Relaxed structures from a DFT study of interstitial Ni inside the layer in free-standing monolayer 2H-WSe2

They can include metastable forms and reference structures, such as a clean host or a free molecule. Learned potentials proposed many of the starting structures, and made any amorphous part.

A slab (NiSe72W36, charge -2, net moment 2 μB), relaxed in HSE06:
109
Lattice="19.7233 0 0 -9.8616 17.0809 0 0 0 19" pbc="T T F"
Se 9.863 13.099 7.729
Se -8.06 16.224 7.73
Se 8.062 16.228 7.73
Se 0.001 2.089 7.76
Se -6.408 13.188 7.759
Se 6.409 13.188 7.758
Se 3.31 1.948 7.899
Se 6.585 1.903 7.939
Se 13.139 1.903 7.939
Se 16.414 1.949 7.899
Se -1.655 4.8 7.924
Se 1.657 4.8 7.924
Se 4.939 4.759 7.939
Se 14.786 4.76 7.94
Se -3.277 7.596 7.936
Se 0 7.609 7.937
Se 3.278 7.596 7.936
Se 6.565 7.576 7.939
Se 9.862 7.578 7.939
Se 13.159 7.576 7.939
Se -4.888 10.399 7.924
Se -1.627 10.428 7.936
Se 1.628 10.428 7.936
Se 4.889 10.399 7.924
Se 8.186 10.392 7.899
Se 11.539 10.392 7.899
Se -3.232 13.267 7.924
Se 0.001 13.273 7.936
Se 3.233 13.267 7.924
Se -4.875 16.125 7.899
Se -1.626 16.13 7.939
Se 1.627 16.13 7.939
Se 4.877 16.124 7.899
Se 9.862 1.899 7.954
Se 8.221 4.742 7.954
Se 11.504 4.742 7.954
Ni 9.861 15.18 8.5
W 0.001 0.283 9.427
W -7.97 14.09 9.428
W 7.97 14.09 9.429
W 3.331 0.024 9.523
W 16.394 0.025 9.523
W -1.613 2.882 9.548
W 1.614 2.882 9.548
W 9.862 11.336 9.523
W -6.528 11.395 9.548
W 6.529 11.396 9.547
W -4.915 14.189 9.547
W 4.917 14.188 9.547
W 8.216 2.844 9.611
W 11.508 2.844 9.611
W 4.936 2.86 9.588
W 14.788 2.86 9.589
W -3.294 5.713 9.6
W 0.001 5.72 9.591
W 3.295 5.713 9.6
W 6.574 5.693 9.609
W 9.862 5.695 9.611
W 13.15 5.693 9.61
W -4.916 8.523 9.6
W -1.64 8.541 9.606
W 1.641 8.541 9.605
W 4.917 8.522 9.599
W 8.208 8.528 9.588
W 11.516 8.528 9.588
W -3.263 11.373 9.59
W 0.001 11.382 9.605
W 3.264 11.373 9.591
W -1.622 14.229 9.599
W 1.623 14.229 9.599
W -3.272 17.077 9.588
W 0.001 17.079 9.609
W 3.273 17.077 9.588
Se 9.862 13.336 11.015
Se -8.262 16.105 11.015
Se 8.263 16.105 11.015
Se 3.266 1.888 11.209
Se 16.458 1.888 11.21
Se -1.644 4.749 11.239
Se 1.645 4.749 11.239
Se -4.926 10.434 11.238
Se 4.927 10.434 11.238
Se 8.215 10.46 11.209
Se 11.509 10.461 11.21
Se -3.282 13.283 11.238
Se 3.283 13.282 11.238
Se -4.949 16.117 11.209
Se 4.95 16.116 11.209
Se 6.561 1.889 11.257
Se 9.862 1.895 11.271
Se 13.163 1.888 11.257
Se 0.001 1.958 11.26
Se 4.926 4.742 11.263
Se 8.218 4.744 11.271
Se 11.507 4.744 11.271
Se 14.798 4.742 11.263
Se -3.281 7.594 11.271
Se 0.001 7.593 11.268
Se 3.283 7.593 11.271
Se 6.574 7.596 11.263
Se 9.862 7.606 11.257
Se 13.15 7.596 11.263
Se -1.641 10.436 11.268
Se 1.642 10.436 11.268
Se -6.521 13.254 11.26
Se 0 13.278 11.27
Se 6.521 13.253 11.262
Se -1.647 16.127 11.263
Se 1.648 16.127 11.263

A slab (NiSe72W36), relaxed in r2SCAN+rVV10:
109
Lattice="19.7951 0 0 -9.8975 17.143 0 0 0 19" pbc="T T F"
Se 9.898 1.906 7.346
Se 8.248 4.761 7.347
Se 11.548 4.761 7.347
Se -3.299 7.617 7.346
Se 3.3 7.617 7.346
Se 6.6 7.618 7.346
Se 9.898 7.619 7.347
Se 13.196 7.618 7.347
Se -4.95 10.477 7.346
Se -1.65 10.476 7.344
Se 1.651 10.476 7.344
Se 4.951 10.477 7.346
Se 0 13.334 7.344
Se -1.651 16.191 7.346
Se 1.651 16.191 7.346
Se 0.001 1.886 7.417
Se 3.295 1.902 7.375
Se 6.593 1.906 7.355
Se 13.202 1.906 7.355
Se 16.501 1.902 7.375
Se -1.648 4.753 7.365
Se 1.649 4.753 7.365
Se 4.948 4.756 7.355
Se 14.848 4.756 7.355
Se 0.001 7.613 7.351
Se 8.253 10.48 7.355
Se 11.544 10.48 7.355
Se -6.605 13.338 7.365
Se -3.304 13.336 7.351
Se 3.305 13.336 7.35
Se 6.606 13.338 7.365
Se 9.898 13.338 7.375
Se -8.264 16.2 7.418
Se -4.956 16.194 7.365
Se 4.957 16.194 7.365
Se 8.265 16.2 7.417
W 3.315 0.012 9.049
W 6.606 0 9.018
W 9.898 -0.001 9.01
W 13.19 0 9.018
W 16.48 0.012 9.049
W 1.669 2.864 9.049
W 4.951 2.858 9.031
W 8.25 2.858 9.013
W 11.546 2.858 9.013
W 14.845 2.858 9.03
W 18.127 2.864 9.049
W -3.302 5.72 9.018
W 0.001 5.716 9.026
W 3.303 5.72 9.018
W 6.601 5.715 9.013
W 9.898 5.714 9.011
W 13.195 5.715 9.013
W -4.948 8.571 9.01
W -1.65 8.573 9.011
W 1.651 8.573 9.011
W 4.949 8.571 9.01
W 8.249 8.57 9.013
W 11.547 8.569 9.014
W -6.594 11.422 9.018
W -3.298 11.427 9.011
W 0.001 11.428 9.008
W 3.299 11.427 9.01
W 6.596 11.422 9.018
W 9.898 11.427 9.031
W -4.947 14.285 9.026
W -1.648 14.285 9.011
W 1.649 14.285 9.01
W 4.947 14.284 9.026
W 8.251 14.266 9.049
W 11.545 14.266 9.049
W 0 0 9.09
Se 3.314 1.913 10.715
Se 6.609 1.905 10.685
Se 9.898 1.904 10.677
Se 13.187 1.905 10.685
Se 16.482 1.913 10.715
Se -1.661 4.787 10.695
Se 1.662 4.787 10.695
Se 4.955 4.77 10.685
Se 8.251 4.763 10.678
Se 11.545 4.763 10.678
Se 14.841 4.77 10.685
Se -3.3 7.627 10.679
Se 0.001 7.628 10.68
Se 3.301 7.627 10.679
Se 6.598 7.619 10.677
Se 9.898 7.616 10.678
Se 13.198 7.619 10.677
Se -4.942 10.471 10.679
Se -1.647 10.477 10.675
Se 1.648 10.477 10.675
Se 4.943 10.471 10.678
Se 8.244 10.467 10.685
Se 11.552 10.467 10.685
Se -6.582 13.31 10.695
Se -3.291 13.329 10.68
Se 0.001 13.331 10.675
Se 3.292 13.329 10.68
Se 6.583 13.31 10.694
Se 9.898 13.317 10.715
Se -4.921 16.188 10.695
Se -1.642 16.188 10.678
Se 1.642 16.188 10.678
Se 4.921 16.188 10.694
Se 0.001 2.023 10.775
Se -8.145 16.131 10.775
Se 8.145 16.131 10.775
Ni 0 -0.001 11.656

A slab (NiSe72W36), relaxed in HSE06:
109
Lattice="19.7233 0 0 -9.8616 17.0809 0 0 0 19" pbc="T T F"
Se 6.57 1.899 7.339
Se 9.862 1.899 7.331
Se 13.154 1.899 7.339
Se -1.643 4.736 7.349
Se 1.643 4.735 7.349
Se 4.93 4.739 7.339
Se 8.218 4.744 7.331
Se 11.506 4.744 7.331
Se 14.794 4.74 7.339
Se -3.287 7.59 7.331
Se 0 7.585 7.335
Se 3.287 7.59 7.331
Se 6.575 7.59 7.331
Se 9.861 7.591 7.331
Se 13.148 7.591 7.331
Se -4.933 10.439 7.331
Se -1.645 10.438 7.329
Se 1.644 10.438 7.329
Se 4.931 10.439 7.331
Se 8.221 10.441 7.338
Se 11.501 10.441 7.339
Se -6.581 13.29 7.349
Se -3.292 13.289 7.336
Se 0 13.286 7.329
Se 3.292 13.288 7.335
Se 6.581 13.289 7.349
Se -4.939 16.135 7.35
Se -1.645 16.133 7.331
Se 1.645 16.133 7.331
Se 4.94 16.135 7.35
Se 0.001 1.874 7.405
Se 3.284 1.895 7.359
Se 16.441 1.895 7.359
Se 9.862 13.289 7.358
Se -8.238 16.143 7.405
Se 8.239 16.143 7.405
W 3.302 0.012 9.03
W 6.582 0 8.999
W 9.862 0 8.992
W 13.143 0 8.999
W 16.422 0.012 9.029
W 4.934 2.848 9.011
W 8.22 2.848 8.994
W 11.505 2.848 8.994
W 14.791 2.848 9.01
W 1.662 2.854 9.029
W 18.062 2.855 9.029
W -3.291 5.7 8.999
W 0 5.695 9.007
W 3.291 5.699 8.999
W 6.577 5.694 8.994
W 9.862 5.693 8.992
W 13.147 5.695 8.994
W -4.931 8.541 8.991
W -1.644 8.542 8.992
W 1.644 8.541 8.992
W 4.931 8.54 8.991
W 8.218 8.538 8.994
W 11.504 8.539 8.994
W -6.572 11.381 8.999
W -3.287 11.387 8.992
W 0 11.387 8.99
W 3.286 11.386 8.992
W 6.571 11.381 8.999
W 9.861 11.384 9.01
W -4.93 14.233 9.007
W -1.642 14.234 8.992
W 1.642 14.234 8.992
W 4.929 14.232 9.007
W 8.22 14.214 9.029
W 11.503 14.214 9.029
W 0 -0.001 9.085
Se 3.303 1.906 10.691
Se 6.585 1.899 10.662
Se 9.862 1.897 10.654
Se 13.14 1.899 10.662
Se 16.422 1.907 10.69
Se 0 2.015 10.745
Se 8.22 4.746 10.655
Se 11.503 4.746 10.655
Se -1.655 4.769 10.671
Se 1.655 4.769 10.671
Se 4.937 4.753 10.662
Se 14.787 4.753 10.662
Se -3.289 7.599 10.656
Se 0 7.6 10.657
Se 3.289 7.598 10.656
Se 6.574 7.591 10.654
Se 9.861 7.589 10.655
Se 13.149 7.592 10.654
Se -4.926 10.433 10.656
Se -1.642 10.439 10.653
Se 1.642 10.439 10.653
Se 4.925 10.433 10.656
Se 8.213 10.428 10.662
Se 11.509 10.429 10.662
Se -6.559 13.263 10.672
Se -3.28 13.281 10.658
Se 0 13.283 10.653
Se 3.28 13.281 10.658
Se 6.559 13.262 10.671
Se 9.862 13.267 10.69
Se -8.118 16.073 10.745
Se -4.904 16.13 10.672
Se -1.636 16.13 10.656
Se 1.637 16.13 10.656
Se 4.905 16.129 10.671
Se 8.117 16.072 10.745
Ni -0.002 0 11.671

A slab (NiSe72W36, charge +2), relaxed in HSE06:
109
Lattice="19.7233 0 0 -9.8616 17.0809 0 0 0 19" pbc="T T F"
Se 9.862 13.013 7.71
Se -7.983 16.267 7.709
Se 7.983 16.267 7.71
Se 0 2.019 7.777
Se -6.469 13.223 7.777
Se 6.468 13.223 7.777
Ni 9.862 15.182 7.764
Se 6.601 1.913 7.944
Se 13.122 1.913 7.944
Se 3.341 1.961 7.886
Se 16.382 1.961 7.886
Se -1.658 4.78 7.912
Se 1.657 4.78 7.912
Se 4.95 4.763 7.934
Se 14.773 4.763 7.934
Se -3.286 7.592 7.929
Se 0 7.604 7.921
Se 3.286 7.592 7.929
Se 6.568 7.565 7.934
Se 9.862 7.56 7.944
Se 13.155 7.565 7.934
Se -4.907 10.408 7.912
Se -1.632 10.431 7.921
Se 1.632 10.431 7.921
Se 4.906 10.408 7.912
Se 8.19 10.359 7.886
Se 11.533 10.359 7.886
Se -3.249 13.278 7.912
Se 0 13.283 7.929
Se 3.249 13.278 7.912
Se -4.849 16.146 7.886
Se -1.618 16.139 7.934
Se 1.617 16.139 7.934
Se 4.848 16.146 7.886
Se 9.862 1.906 7.958
Se 8.225 4.74 7.958
Se 11.498 4.74 7.958
W 0 0.138 9.377
W -8.098 14.164 9.377
W 8.098 14.164 9.377
W 3.348 0.035 9.524
W 16.375 0.035 9.524
W -1.639 2.841 9.532
W 1.639 2.841 9.532
W 9.862 11.316 9.524
W -6.576 11.393 9.532
W 6.576 11.393 9.532
W -4.937 14.232 9.532
W 4.937 14.232 9.532
W 6.598 0 9.593
W 9.862 0.004 9.616
W 13.125 -0.001 9.593
W 8.223 2.849 9.624
W 11.5 2.849 9.624
W 4.943 2.867 9.593
W 14.78 2.867 9.593
W 0 5.705 9.576
W 3.297 5.699 9.593
W 6.578 5.691 9.616
W 9.862 5.687 9.624
W 13.145 5.691 9.616
W 16.426 5.699 9.593
W -1.642 8.541 9.593
W 1.642 8.541 9.593
W 4.931 8.528 9.593
W 8.206 8.519 9.593
W 11.517 8.519 9.593
W 14.792 8.528 9.593
W -3.277 11.38 9.576
W 0 11.385 9.593
W 3.277 11.38 9.576
W -1.634 14.239 9.593
W 1.634 14.239 9.593
Se 9.862 13.325 11.018
Se -8.253 16.111 11.017
Se 8.253 16.111 11.017
Se 0 1.878 11.185
Se 3.276 1.895 11.216
Se 16.447 1.895 11.216
Se -1.639 4.725 11.225
Se 1.639 4.725 11.225
Se 8.214 10.449 11.216
Se 11.509 10.449 11.216
Se -4.945 10.451 11.225
Se 4.945 10.451 11.225
Se -6.591 13.294 11.185
Se -3.306 13.29 11.225
Se 3.306 13.29 11.225
Se 6.591 13.294 11.185
Se -4.939 16.123 11.216
Se 4.939 16.123 11.216
Se 6.568 1.894 11.269
Se 9.862 1.896 11.291
Se 13.155 1.894 11.269
Se 4.925 4.748 11.273
Se 8.217 4.745 11.29
Se 11.506 4.745 11.291
Se 14.798 4.748 11.273
Se -3.284 7.593 11.26
Se 0 7.587 11.255
Se 3.284 7.593 11.26
Se 6.568 7.594 11.273
Se 9.862 7.598 11.269
Se 13.155 7.594 11.273
Se -1.647 10.439 11.255
Se 1.647 10.439 11.255
Se 0 13.281 11.26
Se -1.643 16.124 11.273
Se 1.643 16.124 11.273

A slab (NiSe72W36, charge +2), relaxed in HSE06:
109
Lattice="19.7233 0 0 -9.8616 17.0809 0 0 0 19" pbc="T T F"
Se 0 2.09 7.737
Se -6.408 13.189 7.738
Se 6.409 13.189 7.738
Se 9.862 13.168 7.766
Se -8.117 16.19 7.766
Se 8.117 16.19 7.766
Se 3.313 1.942 7.864
Se 6.591 1.908 7.892
Se 9.862 1.904 7.895
Se 13.133 1.908 7.892
Se 16.41 1.942 7.864
Se 8.223 4.742 7.895
Se 11.501 4.742 7.896
Se -1.662 4.796 7.884
Se 1.662 4.796 7.884
Se 4.943 4.762 7.886
Se 14.781 4.762 7.886
Se -3.28 7.596 7.886
Se 0 7.607 7.887
Se 3.28 7.596 7.886
Se 6.566 7.573 7.886
Se 9.862 7.573 7.892
Se 13.157 7.573 7.886
Se -4.895 10.397 7.885
Se -1.63 10.431 7.887
Se 1.63 10.431 7.887
Se 4.896 10.397 7.885
Se 8.193 10.394 7.865
Se 11.531 10.393 7.865
Se -3.234 13.275 7.885
Se 0 13.277 7.886
Se 3.234 13.275 7.885
Se -4.879 16.133 7.864
Se -1.623 16.134 7.886
Se 1.623 16.134 7.886
Se 4.879 16.133 7.864
Ni 9.862 15.182 8.883
W 0 0.346 9.448
W -7.917 14.061 9.449
W 7.918 14.061 9.449
W 3.337 0.028 9.504
W 16.387 0.028 9.504
W -1.633 2.871 9.52
W 1.633 2.871 9.52
W 4.938 2.866 9.547
W 14.786 2.866 9.547
W 0 5.719 9.549
W 8.206 8.525 9.547
W 11.518 8.525 9.547
W 9.862 11.331 9.504
W -6.549 11.385 9.521
W -3.266 11.375 9.55
W 3.266 11.375 9.55
W 6.549 11.385 9.521
W -4.916 14.214 9.521
W 4.916 14.213 9.521
W -3.268 17.078 9.547
W 3.268 17.078 9.547
W 9.862 0.007 9.561
W 8.224 2.85 9.561
W 11.5 2.85 9.561
W 3.304 5.713 9.555
W 6.58 5.69 9.561
W 9.862 5.688 9.561
W 13.143 5.69 9.561
W 16.419 5.713 9.555
W -1.64 8.542 9.559
W 1.641 8.542 9.559
W 4.923 8.517 9.555
W 14.801 8.517 9.555
W 0 11.384 9.559
W -1.618 14.239 9.555
W 1.619 14.239 9.555
Se 9.862 13.316 11.016
Se -8.245 16.117 11.016
Se 8.245 16.117 11.016
Se 3.287 1.903 11.186
Se 6.575 1.899 11.214
Se 9.862 1.902 11.229
Se 13.149 1.899 11.214
Se 16.437 1.903 11.186
Se 4.936 4.75 11.225
Se 8.221 4.743 11.229
Se 11.502 4.743 11.229
Se 14.788 4.75 11.225
Se -1.653 4.763 11.202
Se 1.653 4.763 11.202
Se -3.282 7.594 11.228
Se 0 7.597 11.226
Se 3.283 7.594 11.228
Se 6.573 7.585 11.225
Se 9.862 7.591 11.214
Se 13.151 7.585 11.225
Se -4.92 10.421 11.202
Se -1.639 10.436 11.226
Se 1.639 10.436 11.226
Se 4.92 10.421 11.202
Se 8.213 10.436 11.186
Se 11.51 10.436 11.186
Se -3.267 13.285 11.202
Se 0 13.28 11.228
Se 3.267 13.285 11.202
Se -4.926 16.129 11.186
Se -1.637 16.134 11.225
Se 1.637 16.134 11.225
Se 4.927 16.129 11.186
Se 0 2 11.261
Se -6.485 13.234 11.263
Se 6.486 13.234 11.262

A slab (NiSe72W36, charge +1, net moment 1 μB), relaxed in HSE06:
109
Lattice="19.7233 0 0 -9.8616 17.0809 0 0 0 19" pbc="T T F"
Se 9.86 13.066 7.709
Se -8.031 16.244 7.707
Se 8.03 16.242 7.706
Se 0 2.076 7.796
Se -6.421 13.196 7.797
Se 6.421 13.196 7.796
Se 3.32 1.958 7.904
Se 16.404 1.958 7.903
Se -1.659 4.801 7.932
Se 1.66 4.801 7.932
Se 14.781 4.761 7.95
Se -4.89 10.396 7.932
Se 4.891 10.396 7.933
Se 8.183 10.38 7.904
Se 11.541 10.38 7.904
Se -3.231 13.271 7.932
Se 3.23 13.271 7.932
Se -4.863 16.129 7.903
Se -1.624 16.134 7.95
Se 1.624 16.134 7.95
Se 4.863 16.13 7.904
Se 6.595 1.91 7.952
Se 9.862 1.9 7.965
Se 13.128 1.91 7.951
Se 8.22 4.744 7.966
Se 11.504 4.744 7.965
Se 4.943 4.761 7.95
Se -3.278 7.597 7.951
Se 0 7.606 7.95
Se 3.279 7.596 7.951
Se 6.567 7.573 7.95
Se 9.862 7.568 7.952
Se 13.157 7.573 7.95
Se -1.631 10.431 7.95
Se 1.632 10.431 7.95
Se 0 13.275 7.951
Ni 9.861 15.183 8.455
W 0 0.221 9.412
W -8.029 14.124 9.412
W 8.028 14.124 9.412
W 3.344 0.032 9.525
W 16.381 0.032 9.526
W 9.862 11.321 9.527
W 6.59 -0.001 9.602
W 9.862 -0.001 9.625
W 13.134 -0.001 9.602
W 8.224 2.85 9.628
W -1.632 2.879 9.558
W 1.632 2.88 9.558
W 4.937 2.86 9.603
W 11.5 2.85 9.628
W 14.786 2.86 9.602
W 0 5.709 9.605
W 3.299 5.708 9.615
W 6.574 5.694 9.626
W 9.862 5.687 9.628
W 13.15 5.694 9.626
W 16.425 5.709 9.614
W -1.638 8.543 9.621
W 1.639 8.544 9.621
W 4.924 8.523 9.615
W 8.21 8.528 9.603
W 11.514 8.528 9.603
W 14.8 8.523 9.614
W -6.541 11.38 9.558
W -3.274 11.38 9.604
W 0 11.381 9.621
W 3.274 11.38 9.604
W 6.541 11.381 9.558
W -4.909 14.208 9.558
W -1.625 14.236 9.614
W 1.625 14.237 9.614
W 4.909 14.208 9.558
Se 9.862 13.319 11.025
Se -8.247 16.115 11.025
Se 8.247 16.115 11.027
Se 0 1.928 11.239
Se 3.27 1.886 11.224
Se 16.453 1.887 11.224
Se 8.22 10.458 11.225
Se 11.504 10.458 11.225
Se -6.549 13.27 11.239
Se 6.549 13.27 11.239
Se -4.949 16.123 11.224
Se 4.95 16.123 11.223
Se 6.568 1.894 11.274
Se 9.862 1.895 11.293
Se 13.156 1.894 11.274
Se -1.647 4.744 11.256
Se 1.647 4.745 11.257
Se 4.929 4.741 11.284
Se 8.216 4.745 11.294
Se 11.508 4.746 11.294
Se 14.796 4.741 11.283
Se -3.283 7.594 11.286
Se 0 7.588 11.284
Se 3.283 7.594 11.286
Se 6.577 7.596 11.284
Se 9.862 7.599 11.275
Se 13.147 7.595 11.283
Se -4.932 10.435 11.257
Se -1.646 10.44 11.284
Se 1.646 10.44 11.284
Se 4.933 10.436 11.257
Se -3.286 13.288 11.256
Se 0 13.28 11.286
Se 3.286 13.288 11.256
Se -1.648 16.131 11.283
Se 1.648 16.132 11.283

A slab (NiSe72W36, charge +1, net moment 1 μB), relaxed in HSE06:
109
Lattice="19.7233 0 0 -9.8616 17.0809 0 0 0 19" pbc="T T F"
Ni 9.862 15.183 7.63
Se 9.862 12.988 7.759
Se -7.96 16.281 7.76
Se 7.96 16.281 7.76
Se 0 1.997 7.871
Se -6.489 13.237 7.871
Se 6.489 13.237 7.871
Se 6.603 1.915 8.024
Se 9.862 1.906 8.042
Se 13.12 1.915 8.024
Se 3.345 1.965 7.961
Se 16.378 1.965 7.961
Se 8.225 4.741 8.042
Se 11.499 4.741 8.042
Se -1.656 4.781 7.981
Se 1.657 4.781 7.981
Se 4.951 4.762 8.016
Se 14.773 4.762 8.016
Se -3.287 7.592 8.007
Se 0 7.603 7.999
Se 3.287 7.592 8.007
Se 6.57 7.567 8.016
Se 9.862 7.559 8.024
Se 13.153 7.567 8.016
Se -4.906 10.41 7.981
Se -1.634 10.434 7.999
Se 1.634 10.434 7.999
Se 4.906 10.41 7.981
Se 8.189 10.355 7.961
Se 11.534 10.355 7.961
Se -3.25 13.279 7.981
Se 0 13.286 8.007
Se 3.25 13.279 7.981
Se -4.844 16.149 7.961
Se -1.619 16.141 8.016
Se 1.619 16.141 8.016
Se 4.844 16.149 7.961
W 0 0.062 9.433
W -8.165 14.204 9.433
W 8.165 14.204 9.433
W 3.353 0.039 9.595
W 16.37 0.039 9.595
W -1.645 2.852 9.602
W 1.645 2.852 9.602
W 0 5.699 9.65
W 9.862 11.312 9.595
W -6.571 11.384 9.602
W -3.283 11.386 9.65
W 3.283 11.386 9.65
W 6.571 11.384 9.602
W -4.926 14.234 9.602
W 4.926 14.234 9.602
W 6.596 0.005 9.672
W 9.862 0.003 9.697
W 13.128 0.005 9.672
W 4.945 2.864 9.672
W 8.223 2.85 9.706
W 11.501 2.85 9.706
W 14.778 2.864 9.672
W 3.292 5.697 9.669
W 6.577 5.693 9.697
W 9.862 5.689 9.706
W 13.147 5.693 9.697
W 16.431 5.697 9.669
W -1.643 8.542 9.668
W 1.643 8.542 9.668
W 4.93 8.535 9.669
W 8.211 8.521 9.672
W 11.512 8.521 9.672
W 14.793 8.535 9.669
W 0 11.387 9.668
W -1.638 14.237 9.669
W 1.638 14.237 9.669
Se 9.862 13.32 11.093
Se -8.248 16.115 11.093
Se 8.248 16.115 11.093
Se 0 1.847 11.219
Se -6.619 13.312 11.219
Se 6.619 13.312 11.219
Se 3.271 1.894 11.29
Se 16.452 1.894 11.29
Se -1.635 4.722 11.302
Se 1.635 4.722 11.302
Se 4.922 4.747 11.348
Se 14.802 4.747 11.348
Se -3.284 7.594 11.334
Se 0 7.585 11.326
Se 3.284 7.594 11.334
Se 6.568 7.599 11.348
Se 13.155 7.599 11.348
Se -1.65 10.442 11.326
Se 1.65 10.442 11.326
Se -4.947 10.458 11.302
Se 4.947 10.458 11.302
Se 8.214 10.455 11.29
Se 11.509 10.455 11.29
Se -3.311 13.29 11.302
Se 0 13.282 11.334
Se 3.311 13.29 11.302
Se -4.943 16.121 11.29
Se -1.646 16.124 11.348
Se 1.646 16.124 11.348
Se 4.943 16.121 11.29
Se 6.567 1.894 11.351
Se 9.862 1.895 11.37
Se 13.156 1.894 11.351
Se 8.215 4.747 11.37
Se 11.509 4.747 11.37
Se 9.862 7.601 11.351

A slab (NiSe72W36), relaxed in HSE06:
109
Lattice="19.7233 0 0 -9.8616 17.0809 0 0 0 19" pbc="T T F"
Ni 9.861 15.182 7.629
Se 9.862 13.043 7.804
Se -8.009 16.252 7.804
Se 8.008 16.252 7.804
Se 0 1.97 7.912
Se -6.511 13.248 7.912
Se 6.511 13.248 7.912
Se 3.33 1.947 7.985
Se 6.595 1.909 8.032
Se 9.862 1.903 8.046
Se 13.128 1.909 8.032
Se 16.393 1.947 7.985
Se 8.223 4.741 8.046
Se 11.5 4.741 8.046
Se -1.653 4.772 7.996
Se 1.653 4.772 7.996
Se 4.945 4.756 8.025
Se 14.778 4.756 8.026
Se -3.287 7.591 8.016
Se 0 7.599 8.009
Se 3.287 7.591 8.016
Se 6.571 7.572 8.025
Se 9.862 7.567 8.032
Se 13.152 7.572 8.026
Se -4.911 10.415 7.996
Se -1.636 10.433 8.009
Se 1.636 10.433 8.009
Se 4.911 10.415 7.996
Se 8.196 10.376 7.985
Se 11.527 10.376 7.985
Se -3.258 13.278 7.996
Se 0 13.284 8.016
Se 3.258 13.278 7.996
Se -4.866 16.143 7.985
Se -1.626 16.138 8.026
Se 1.626 16.138 8.026
Se 4.866 16.143 7.985
W 0 0.043 9.496
W -8.18 14.211 9.496
W 8.18 14.211 9.496
W 3.333 0.026 9.623
W 16.39 0.026 9.624
W -1.643 2.855 9.628
W 1.643 2.855 9.628
W 9.862 11.334 9.623
W -6.566 11.382 9.628
W 6.566 11.382 9.628
W -4.923 14.228 9.628
W 4.923 14.228 9.628
W 6.591 0.002 9.682
W 9.862 0 9.701
W 13.132 0.002 9.683
W 8.221 2.848 9.709
W 11.502 2.848 9.709
W 4.941 2.859 9.682
W 14.782 2.859 9.682
W -3.289 5.697 9.678
W 0 5.699 9.663
W 3.289 5.697 9.678
W 6.575 5.693 9.701
W 9.862 5.69 9.709
W 13.148 5.693 9.701
W -4.929 8.536 9.678
W -1.642 8.541 9.676
W 1.642 8.541 9.676
W 4.929 8.536 9.678
W 8.212 8.524 9.682
W 11.511 8.524 9.682
W -3.282 11.384 9.663
W 0 11.385 9.676
W 3.282 11.384 9.663
W -1.64 14.233 9.678
W 1.639 14.234 9.678
Se 9.862 13.316 11.152
Se -8.245 16.116 11.152
Se 8.245 16.116 11.153
Se 0 1.865 11.255
Se 3.272 1.893 11.307
Se 16.451 1.893 11.308
Se -1.636 4.729 11.318
Se 1.636 4.729 11.318
Se -3.283 7.593 11.341
Se 0 7.587 11.335
Se 3.283 7.593 11.341
Se -1.647 10.44 11.336
Se 1.647 10.44 11.335
Se -4.94 10.452 11.318
Se 4.94 10.452 11.318
Se 8.214 10.453 11.307
Se 11.51 10.453 11.308
Se -6.603 13.301 11.255
Se -3.304 13.286 11.318
Se 0 13.28 11.341
Se 3.304 13.286 11.318
Se 6.602 13.301 11.255
Se -4.942 16.12 11.308
Se 4.942 16.12 11.308
Se 6.567 1.893 11.357
Se 9.862 1.893 11.371
Se 13.156 1.893 11.357
Se 4.922 4.746 11.353
Se 8.215 4.746 11.371
Se 11.509 4.746 11.371
Se 14.801 4.746 11.354
Se 6.568 7.598 11.353
Se 9.862 7.599 11.357
Se 13.155 7.598 11.354
Se -1.646 16.122 11.354
Se 1.646 16.122 11.354
